Relaxed surfaces of Ba3Si2O7 (P63/mmc)

Miller indices refer to the conventional cell with roughly a = 5.8 Å, c = 13.8 Å. A slab's termination, or an adsorbate's site, needn't be the most stable one. Unless it was free, the lattice is the bulk crystal's, which may come from another functional.

A (10-11) slab (18 Ba, 42 O and 12 Si atoms), relaxed in r2SCAN with the first 32 atoms held:
72
Lattice="5.6992 0 0 2.8496 14.9939 0 0 0 30.5585" pbc="T T F"
Si 5.699 1.668 12.333
Ba 2.85 7.319 12.561
O 1.35 5.045 12.685
O 4.349 5.045 12.685
O 1.35 1.825 13.213
O 4.349 1.825 13.213
Ba 5.699 14.545 13.337
Si 5.699 5.202 13.565
Ba 2.85 11.268 13.937
O 5.699 6.777 14.114
O 4.349 9.023 14.072
O 7.049 9.023 14.072
O 5.699 11.986 14.279
Ba 2.85 3.5 14.714
Si 5.699 8.353 14.663
O 5.699 4.275 14.892
O 2.85 0.97 15.666
Ba 5.699 1.745 15.845
Si 5.699 11.887 15.895
O 5.699 8.254 16.279
O 5.699 13.462 16.444
O 4.349 11.216 16.487
O 7.049 11.216 16.487
Ba 2.85 8.971 16.621
Si 2.85 0.044 16.994
Ba 5.699 5.694 17.221
O 1.5 3.42 17.345
O 4.199 3.42 17.345
O 1.5 0.201 17.874
O 4.199 0.201 17.874
Ba 2.85 12.92 17.998
Si 2.85 3.577 18.225
Ba 5.699 8.72 7.956
O 1.448 6.718 8.266
O 4.251 6.718 8.266
Si 2.85 6.715 9.047
O 4.244 10.325 9.442
O 7.154 10.325 9.442
Ba 5.699 12.701 9.484
O 2.85 13.608 9.563
Ba 5.699 5.155 9.979
O 2.85 8.111 9.992
O 2.85 5.469 10.108
Si 2.85 9.81 10.095
O 5.699 2.644 11.023
Si 2.85 13.54 11.162
Ba 2.85 3.233 11.358
O 2.85 9.967 11.71
O 4.215 12.834 11.748
O 7.184 12.834 11.748
O 5.699 0.055 11.904
Ba 5.699 10.499 12.028
Ba 5.699 9.74 18.53
O 2.85 5.19 18.654
O 1.484 7.405 18.811
O 4.215 7.405 18.811
O 2.85 10.272 18.849
Ba 5.699 2.013 19.2
Si 2.85 6.7 19.397
O 2.85 2.602 19.535
Si 2.85 10.429 20.463
O 2.85 14.771 20.451
Ba 2.85 0.09 20.58
O 2.85 12.128 20.566
O 2.85 6.631 20.996
Ba 5.699 7.539 21.075
O 4.244 9.915 21.116
O 7.154 9.915 21.116
Si 2.85 13.525 21.511
O 4.251 13.522 22.292
O 7.147 13.522 22.292
Ba 5.699 11.519 22.602

A (11-24) slab (30 Ba, 70 O and 20 Si atoms), relaxed in r2SCAN with the first 60 atoms held:
120
Lattice="9.8713 0 0 0 18.1764 0 0 0 29.4236" pbc="T T F"
O 5.715 0.423 12.223
O 4.156 9.511 12.223
O 0.779 0.329 12.339
O 9.092 9.417 12.339
Ba 1.645 2.91 12.492
O 4.936 2.91 12.492
O 4.936 11.999 12.492
Ba 8.226 11.999 12.492
O 0.779 5.492 12.645
O 9.092 14.58 12.645
O 5.715 5.398 12.762
O 4.156 14.486 12.762
Ba 6.581 7.955 12.895
Ba 3.29 17.043 12.895
O 1.559 8.571 13.391
O 8.313 17.659 13.391
Si 4.936 4.21 13.538
Si 4.936 13.298 13.538
Si 0 8.912 13.665
Si 0 18 13.665
O 3.377 4.551 13.813
O 6.494 13.639 13.813
Ba 8.226 5.167 14.309
Ba 1.645 14.255 14.309
O 9.092 7.724 14.442
O 0.779 16.812 14.442
O 4.156 7.63 14.559
O 5.715 16.718 14.559
O 0 1.123 14.712
Ba 6.581 1.123 14.712
O 0 10.212 14.712
Ba 3.29 10.212 14.712
O 5.715 3.705 14.865
O 4.156 12.793 14.865
O 0.779 3.611 14.981
O 9.092 12.699 14.981
Ba 1.645 6.168 15.115
Ba 8.226 15.256 15.115
O 6.494 6.784 15.61
O 3.377 15.872 15.61
Si 0 2.423 15.758
Si 0 11.511 15.758
Si 4.936 7.125 15.885
Si 4.936 16.213 15.885
O 8.313 2.764 16.033
O 1.559 11.852 16.033
Ba 3.29 3.38 16.529
Ba 6.581 12.468 16.529
O 4.156 5.937 16.662
O 5.715 15.025 16.662
O 9.092 5.843 16.779
O 0.779 14.931 16.779
O 4.936 8.425 16.931
Ba 8.226 8.425 16.931
Ba 1.645 17.513 16.931
O 4.936 17.513 16.931
O 0.779 1.918 17.084
O 9.092 11.006 17.084
O 5.715 1.824 17.201
O 4.156 10.912 17.201
O 8.303 3.572 8.919
O 1.569 12.66 8.919
O 0.5 2.12 9.902
O 9.371 11.208 9.902
Si 9.43 3.441 10.036
Ba 8.456 8.947 9.956
Si 0.441 12.529 10.036
Ba 1.415 18.035 9.956
O 5.67 2.016 10.134
O 4.201 11.104 10.134
O 0.474 4.808 10.197
O 9.397 13.897 10.197
Ba 6.518 4.415 10.319
Ba 3.354 13.503 10.319
O 0.944 7.367 10.665
O 8.927 16.455 10.665
Ba 7.992 0.842 10.813
Ba 1.879 9.93 10.813
Si 0.117 6.07 11.235
Si 9.754 15.158 11.235
O 3.352 1.055 11.309
O 8.383 6.436 11.316
O 6.519 10.143 11.309
O 1.488 15.524 11.316
Si 4.877 1.583 11.451
O 8.637 3.252 11.504
Si 4.994 10.671 11.451
O 1.234 12.34 11.504
Ba 3.107 6.87 12.21
Ba 6.764 15.958 12.21
Ba 6.764 4.465 17.214
Ba 3.107 13.553 17.214
O 1.234 8.083 17.92
O 8.637 17.171 17.92
Si 4.877 0.664 17.972
Si 4.994 9.752 17.972
O 3.352 1.192 18.114
O 1.488 4.899 18.107
O 6.519 10.28 18.114
O 8.383 13.987 18.107
Si 9.754 5.265 18.188
Si 0.117 14.353 18.188
Ba 7.992 1.405 18.611
Ba 1.879 10.493 18.611
O 8.927 3.968 18.758
O 0.944 13.056 18.758
Ba 3.354 6.92 19.105
Ba 6.518 16.008 19.105
O 9.397 6.527 19.227
O 0.474 15.615 19.227
O 5.67 0.231 19.289
O 4.201 9.319 19.289
Si 0.441 7.894 19.388
Si 9.43 16.982 19.388
O 0.5 0.127 19.521
Ba 1.415 2.388 19.468
O 9.371 9.215 19.521
Ba 8.456 11.477 19.468
O 1.569 7.763 20.505
O 8.303 16.851 20.505

A (20-21) slab (30 Ba, 70 O and 20 Si atoms), relaxed in r2SCAN with the first 52 atoms held:
120
Lattice="5.6992 0 0 2.8496 28.7435 0 0 0 29.9819" pbc="T T F"
Si 2.85 25.205 12.238
Ba 5.699 16.305 12.357
Ba 2.85 9.048 12.762
Si 5.699 0.148 12.881
Ba 5.699 20.425 13.075
O 2.85 21.219 13.126
O 5.699 1.792 13.168
O 1.35 6.824 13.254
O 4.349 6.824 13.254
Si 5.699 3.436 13.454
Ba 2.85 13.168 13.48
O 4.199 28.326 13.574
O 7.199 28.326 13.574
O 5.699 13.932 13.701
O 2.85 25.369 13.849
O 1.35 10.975 13.977
O 4.349 10.975 13.977
Si 5.699 7.122 14.097
Ba 5.699 26.133 14.07
O 1.35 3.733 14.297
O 4.349 3.733 14.297
O 5.699 8.766 14.383
O 5.699 18.083 14.425
Ba 2.85 18.876 14.475
Si 5.699 10.41 14.67
Ba 2.85 1.509 14.788
Ba 2.85 22.996 15.194
Si 5.699 14.096 15.312
Ba 2.85 5.629 15.506
O 5.699 6.423 15.557
O 5.699 15.74 15.599
O 4.349 20.772 15.685
O 7.049 20.772 15.685
Si 5.699 17.384 15.885
Ba 2.85 27.116 15.912
O 1.35 13.531 16.005
O 4.349 13.531 16.005
O 5.699 27.88 16.133
O 5.699 10.574 16.28
O 4.349 24.923 16.408
O 7.049 24.923 16.408
Ba 2.85 11.337 16.501
Si 5.699 21.07 16.528
O 4.349 17.681 16.728
O 7.049 17.681 16.728
O 5.699 22.714 16.814
O 2.85 3.287 16.856
Ba 5.699 4.081 16.907
Si 5.699 24.358 17.101
Ba 2.85 15.457 17.22
Ba 5.699 8.201 17.625
Si 5.699 28.044 17.743
Ba 5.699 9.679 7.989
O 1.449 7.746 8.61
O 4.251 7.746 8.61
O 2.85 14.803 8.823
Ba 5.699 13.854 8.871
O 1.458 11.496 9.188
O 4.241 11.496 9.188
Si 2.85 7.871 9.381
O 2.85 18.785 9.508
Ba 5.699 19.579 9.785
Si 2.85 11.093 9.921
O 2.85 9.399 10.091
Si 2.85 14.92 10.418
Ba 5.699 6.504 10.569
O 2.85 6.813 10.631
Ba 5.699 23.771 10.623
O 4.258 21.621 10.877
O 7.141 21.621 10.877
O 2.85 16.49 11.037
Si 2.85 18.165 10.981
O 1.479 14.298 11.078
O 4.22 14.298 11.078
Ba 5.699 27.966 11.251
O 2.85 28.655 11.29
O 2.85 11.501 11.49
Si 2.85 21.891 11.645
O 4.265 25.713 11.613
O 7.133 25.713 11.613
Ba 5.699 12.079 11.729
O 4.209 18.556 11.821
O 7.19 18.556 11.821
O 2.85 23.555 11.913
O 5.699 4.215 12.014
Ba 2.85 4.835 12.238
Ba 2.85 19.671 17.744
O 5.699 20.291 17.968
O 2.85 0.951 18.069
O 1.491 5.95 18.161
O 4.209 5.95 18.161
Si 2.85 2.614 18.337
Ba 5.699 12.426 18.253
O 4.283 27.536 18.369
O 7.115 27.536 18.369
O 2.85 13.005 18.492
O 5.699 24.595 18.692
Ba 2.85 25.283 18.731
O 2.85 8.016 18.945
O 1.479 10.208 18.904
O 4.22 10.208 18.904
Si 2.85 6.341 19.001
O 1.442 2.884 19.105
O 4.258 2.884 19.105
Ba 5.699 0.735 19.359
O 2.85 17.693 19.351
Ba 5.699 18.002 19.413
Si 2.85 9.586 19.564
O 2.85 15.107 19.891
Si 2.85 13.413 20.061
Ba 5.699 4.926 20.196
O 2.85 5.72 20.474
Si 2.85 16.635 20.6
O 1.458 13.009 20.794
O 4.241 13.009 20.794
Ba 5.699 10.652 21.111
O 2.85 9.703 21.158
O 4.251 16.76 21.372
O 7.148 16.76 21.372
Ba 5.699 14.827 21.993

A (10-10) slab (18 Ba, 42 O and 12 Si atoms), relaxed in r2SCAN with the first 24 atoms held:
72
Lattice="5.6992 0 0 0 14.1583 0 0 0 28.9618" pbc="T T F"
Ba 2.85 0.643 12.836
Ba 2.85 6.437 12.836
Ba 2.85 10.619 12.836
O 0 1.433 12.922
O 0 5.646 12.922
O 1.35 8.512 13.702
O 4.349 8.512 13.702
O 1.35 12.725 13.702
O 4.349 12.725 13.702
Si 0 1.871 14.481
O 0 3.54 14.481
Si 0 5.208 14.481
Si 0 8.95 14.481
O 0 10.619 14.481
Si 0 12.287 14.481
O 1.35 1.433 15.26
O 4.349 1.433 15.26
O 1.35 5.646 15.26
O 4.349 5.646 15.26
O 0 8.512 16.04
O 0 12.725 16.04
Ba 2.85 3.54 16.126
Ba 2.85 7.722 16.126
Ba 2.85 13.516 16.126
O 2.85 1.611 8.006
O 2.85 5.468 8.006
Ba 0 0.726 8.122
Ba 0 6.353 8.122
Ba 0 10.619 8.165
O 1.433 8.504 8.777
O 4.266 8.504 8.777
O 1.433 12.733 8.777
O 4.266 12.733 8.777
O 2.85 10.619 9.234
Si 2.85 8.947 9.442
Si 2.85 12.29 9.442
Si 2.85 1.907 9.573
Si 2.85 5.172 9.573
O 2.85 3.54 9.987
O 1.493 1.367 10.325
O 4.207 1.367 10.325
O 1.493 5.712 10.325
O 4.207 5.712 10.325
O 2.85 8.642 11.043
O 2.85 12.596 11.043
Ba 0 3.54 11.189
Ba 0 7.764 11.243
Ba 0 13.473 11.243
Ba 0 0.685 17.719
Ba 0 6.394 17.719
Ba 0 10.619 17.773
O 2.85 1.563 17.919
O 2.85 5.516 17.919
O 1.493 8.446 18.637
O 4.207 8.446 18.637
O 1.493 12.792 18.637
O 4.207 12.792 18.637
O 2.85 10.619 18.975
Si 2.85 8.986 19.388
Si 2.85 12.251 19.388
Si 2.85 1.868 19.519
Si 2.85 5.211 19.519
O 2.85 3.54 19.728
O 1.433 1.425 20.185
O 4.266 1.425 20.185
O 1.433 5.654 20.185
O 4.266 5.654 20.185
Ba 0 3.54 20.797
Ba 0 7.806 20.839
Ba 0 13.432 20.839
O 2.85 8.691 20.956
O 2.85 12.547 20.956

A (10-15) slab (30 Ba, 70 O and 20 Si atoms), relaxed in r2SCAN with the first 53 atoms held:
120
Lattice="5.6992 0 0 2.8496 28.4513 0 0 0 29.6614" pbc="T T F"
Ba 2.85 2.415 12.346
Ba 2.85 13.861 12.46
Si 5.699 4.454 12.593
O 4.349 26.304 12.571
O 7.049 26.304 12.571
O 5.699 17.673 12.666
O 2.85 21.65 12.812
O 5.699 2.884 12.989
Si 2.85 10.396 13.031
O 1.5 11.29 13.024
O 4.199 11.29 13.024
Ba 2.85 6.711 13.222
Ba 5.699 20.223 13.631
O 4.349 15.645 13.829
O 7.049 15.645 13.829
Si 5.699 16.539 13.821
O 2.85 24.051 13.864
O 5.699 5.284 14.04
O 2.85 9.262 14.187
O 1.5 0.631 14.281
O 4.199 0.631 14.281
Si 2.85 22.481 14.26
Ba 5.699 13.074 14.393
Ba 5.699 24.519 14.506
Ba 2.85 26.586 14.802
Ba 5.699 9.58 14.916
Si 2.85 0.173 15.049
O 4.199 22.023 15.027
O 7.199 22.023 15.027
O 2.85 13.392 15.122
O 5.699 17.369 15.268
O 5.699 27.054 15.445
Si 5.699 6.114 15.488
O 1.35 7.008 15.48
O 4.349 7.008 15.48
Ba 5.699 2.43 15.678
Ba 2.85 15.942 16.087
O 1.5 11.364 16.285
O 4.199 11.364 16.285
Si 2.85 12.258 16.277
O 5.699 19.77 16.32
O 2.85 1.003 16.497
O 5.699 4.981 16.643
Si 5.699 18.2 16.716
O 4.199 24.801 16.738
O 7.199 24.801 16.738
Ba 2.85 8.792 16.849
Ba 2.85 20.238 16.963
Ba 5.699 22.305 17.258
Ba 2.85 5.299 17.372
O 4.349 17.742 17.483
O 7.049 17.742 17.483
Si 2.85 24.343 17.505
O 5.699 1.305 8.21
O 5.699 4.118 8.883
Ba 2.85 0.385 8.965
Si 5.699 2.504 9.296
O 1.438 9.073 9.524
O 4.262 9.073 9.524
Ba 2.85 4.393 9.627
Ba 5.699 6.68 9.874
Ba 5.699 18.641 10.023
O 1.378 2.256 10.199
O 4.321 2.256 10.199
Si 2.85 8.655 10.164
O 2.85 22.033 10.236
O 5.699 26.053 10.249
O 2.85 7.045 10.427
Ba 5.699 10.766 10.645
O 4.341 16.003 10.557
O 7.057 16.003 10.557
Si 5.699 15.296 10.906
Ba 2.85 24.613 11.157
Si 2.85 20.898 11.331
O 4.113 19.829 11.386
O 7.285 19.829 11.386
O 5.699 13.824 11.51
O 5.699 28.376 11.491
O 2.85 9.454 11.663
Si 5.699 26.736 11.722
O 1.34 4.966 11.839
O 4.359 4.966 11.839
Ba 5.699 0.327 12.027
Ba 2.85 17.515 12.163
O 2.85 13.212 17.632
O 5.699 9.035 17.728
Si 2.85 2.009 17.795
O 1.495 2.867 17.757
O 4.204 2.867 17.757
O 2.85 22.821 18.024
Ba 5.699 26.413 18.161
Si 5.699 7.596 18.4
Ba 5.699 11.863 18.651
O 1.364 6.929 18.768
O 4.336 6.929 18.768
O 2.85 15.605 18.849
O 2.85 25.455 18.77
Si 2.85 13.997 19.134
O 4.335 20.366 19.103
O 7.063 20.366 19.103
O 2.85 1.107 19.172
Ba 5.699 4.227 19.538
Ba 5.699 15.931 19.461
Ba 5.699 0.571 19.644
Ba 2.85 18.234 19.682
O 1.44 13.582 19.777
O 4.259 13.582 19.777
Si 5.699 20.06 20.005
O 2.85 3.714 20.143
O 5.699 18.428 20.361
Si 2.85 25.857 20.393
O 4.147 26.871 20.484
O 7.252 26.871 20.484
Si 2.85 2.184 20.626
Ba 2.85 22.069 20.707
O 5.699 21.125 21.214
O 1.521 1.624 21.341
O 4.178 1.624 21.341
O 2.85 24.564 21.297
Ba 5.699 27.849 22.135

A (0001) slab (6 Ba, 14 O and 4 Si atoms), relaxed in r2SCAN with the first 10 atoms held:
24
Lattice="5.6992 0 0 -2.8496 4.9357 0 0 0 28.6732" pbc="T T F"
Si 0 0 12.466
O 0 1.559 12.904
O -1.5 4.156 12.904
O 1.5 4.156 12.904
Ba 2.85 1.645 13.694
Ba 0 3.29 14.979
O 1.35 0.779 15.77
O 4.349 0.779 15.77
O 2.85 3.377 15.77
Si 0 0 16.208
Ba 2.85 1.645 8.15
O 0 1.549 8.681
O -1.508 4.161 8.681
O 1.508 4.161 8.681
Si 0 0 9.131
O 0 0 10.801
Ba 0 3.29 10.756
O 0 0 17.873
Ba 2.85 1.645 17.917
Si 0 0 19.542
O 1.341 0.774 19.993
O 4.358 0.774 19.993
O 2.85 3.387 19.993
Ba 0 3.29 20.523
